Relaxed structures: Ni(111) on TiN(001) (rock salt structure)

The metal film is strained to fit the substrate, and the learned potential PET-MAD placed it. DFT then relaxed the substrate's upper half and the film's two nearest planes, with the rest of the film rigid.

The substrate's slab alone (32 N and 32 Ti atoms), relaxed in r2SCAN+rVV10:
64
Lattice="2.9876 2.9876 0 -11.9505 11.9505 0 0 0 25.6325" pbc="T T F"
N 0 2.987 5.5
N 2.987 2.987 5.5
N -5.976 5.975 5.5
N -2.988 5.975 5.5
N 0 5.975 5.5
N -5.976 8.963 5.5
N -8.963 11.95 5.5
N -5.976 11.95 5.5
Ti 1.494 1.493 5.66
Ti -1.494 4.481 5.66
Ti 1.494 4.481 5.66
Ti -4.482 7.469 5.66
Ti -1.494 7.469 5.66
Ti -7.469 10.456 5.66
Ti -4.482 10.456 5.66
Ti -7.469 13.444 5.66
Ti 0 0 7.657
N -1.494 1.494 7.657
N 1.494 1.494 7.657
Ti -2.988 2.988 7.657
Ti 0 2.988 7.657
N -4.481 4.481 7.657
N -1.494 4.481 7.657
Ti -5.975 5.975 7.657
Ti -2.988 5.975 7.657
N -7.469 7.469 7.657
N -4.481 7.469 7.657
Ti -8.963 8.963 7.657
Ti -5.975 8.963 7.657
N -10.457 10.457 7.657
N -7.469 10.457 7.657
Ti -8.963 11.95 7.657
N 0 0 9.786
Ti -1.493 1.494 9.754
Ti 1.494 1.494 9.754
N -2.987 2.988 9.786
N 0 2.988 9.786
Ti -4.481 4.482 9.754
Ti -1.493 4.482 9.754
N -5.975 5.975 9.786
N -2.987 5.975 9.786
Ti -7.469 7.469 9.754
Ti -4.481 7.469 9.754
N -8.962 8.963 9.786
N -5.975 8.963 9.786
Ti -10.456 10.457 9.754
Ti -7.469 10.457 9.755
N -8.962 11.951 9.786
Ti 0.001 0 11.773
Ti -2.987 2.988 11.773
Ti 0.001 2.988 11.773
Ti -5.975 5.976 11.773
Ti -2.987 5.976 11.773
Ti -8.962 8.963 11.773
Ti -5.975 8.963 11.773
Ti -8.962 11.951 11.773
N -1.493 1.494 11.93
N 1.494 1.494 11.93
N -4.481 4.482 11.93
N -1.493 4.482 11.93
N -7.469 7.469 11.93
N -4.481 7.469 11.93
N -10.456 10.457 11.93
N -7.469 10.457 11.93

The strained film alone (56 Ni atoms), relaxed in r2SCAN+rVV10:
56
Lattice="2.9876 2.9876 0 -11.9505 11.9505 0 0 0 25.6325" pbc="T T F"
Ni -0.399 2.571 14.174
Ni 1.949 3.211 14.174
Ni -2.106 4.278 14.174
Ni 0.242 4.918 14.174
Ni -3.813 5.985 14.174
Ni -1.466 6.625 14.174
Ni -5.52 7.692 14.174
Ni -3.173 8.333 14.174
Ni -7.227 9.4 14.174
Ni -4.88 10.04 14.174
Ni -8.935 11.107 14.174
Ni -6.587 11.747 14.174
Ni -10.642 12.814 14.174
Ni -8.294 13.454 14.174
Ni -0.046 1.216 16.163
Ni -1.754 2.924 16.163
Ni 0.594 3.564 16.163
Ni -3.461 4.631 16.163
Ni -1.113 5.271 16.163
Ni -5.168 6.338 16.163
Ni -2.821 6.978 16.163
Ni -6.875 8.045 16.163
Ni -4.528 8.685 16.163
Ni -8.582 9.752 16.163
Ni -6.235 10.393 16.163
Ni -10.29 11.46 16.163
Ni -7.942 12.1 16.163
Ni -9.65 13.807 16.163
Ni -1.401 1.57 18.154
Ni 0.947 2.21 18.154
Ni -3.108 3.277 18.154
Ni -0.76 3.917 18.154
Ni -4.815 4.984 18.154
Ni -2.468 5.624 18.154
Ni -6.522 6.691 18.154
Ni -4.175 7.332 18.154
Ni -8.229 8.399 18.154
Ni -5.882 9.039 18.154
Ni -9.937 10.106 18.154
Ni -7.589 10.746 18.154
Ni -11.644 11.813 18.154
Ni -9.296 12.453 18.154
Ni -0.405 2.566 20.155
Ni 1.943 3.206 20.155
Ni -2.112 4.273 20.155
Ni 0.235 4.913 20.155
Ni -3.819 5.98 20.155
Ni -1.472 6.62 20.155
Ni -5.526 7.687 20.155
Ni -3.179 8.328 20.155
Ni -7.234 9.395 20.155
Ni -4.886 10.035 20.155
Ni -8.941 11.102 20.155
Ni -6.593 11.742 20.155
Ni -10.648 12.809 20.155
Ni -8.301 13.449 20.155
